Relaxed crystal structures

Tl3PO4 (Fm-3m), relaxed in r2SCAN+rVV10:
{"group": "Fm-3m", "cell": {"a": 10.458}, "sites": [["Tl", "24e", 0.2676, 0, 0], ["P", "8c", 0.25, 0.25, 0.25], ["O", "32f", 0.1642, 0.1642, 0.1642]]}

Tl3(SO4)F (Fm-3m), relaxed in r2SCAN+rVV10:
{"group": "Fm-3m", "cell": {"a": 11.033}, "sites": [["Tl", "24e", 0.2494, 0, 0], ["S", "8c", 0.25, 0.25, 0.25], ["O", "32f", 0.1722, 0.1722, 0.1722], ["F", "4a", 0, 0, 0], ["F", "4b", 0.5, 0.5, 0.5]]}

Tl3BeF5 (Fm-3m), relaxed in r2SCAN+rVV10:
{"group": "Fm-3m", "cell": {"a": 10.942}, "sites": [["Tl", "24e", 0.2479, 0, 0], ["Be", "8c", 0.25, 0.25, 0.25], ["F", "32f", 0.1679, 0.1679, 0.1679], ["F", "4a", 0, 0, 0], ["F", "4b", 0.5, 0.5, 0.5]]}

TlBa2TaO6 (I4/m), relaxed in r2SCAN+rVV10:
{"group": "I4/m", "cell": {"a": 5.915, "c": 8.454}, "sites": [["Ba", "4d", 0, 0.5, 0.25], ["Tl", "2a", 0, 0, 0], ["Ta", "2b", 0, 0, 0.5], ["O", "4e", 0, 0, 0.2654], ["O", "8h", 0.2963, 0.2338, 0]]}
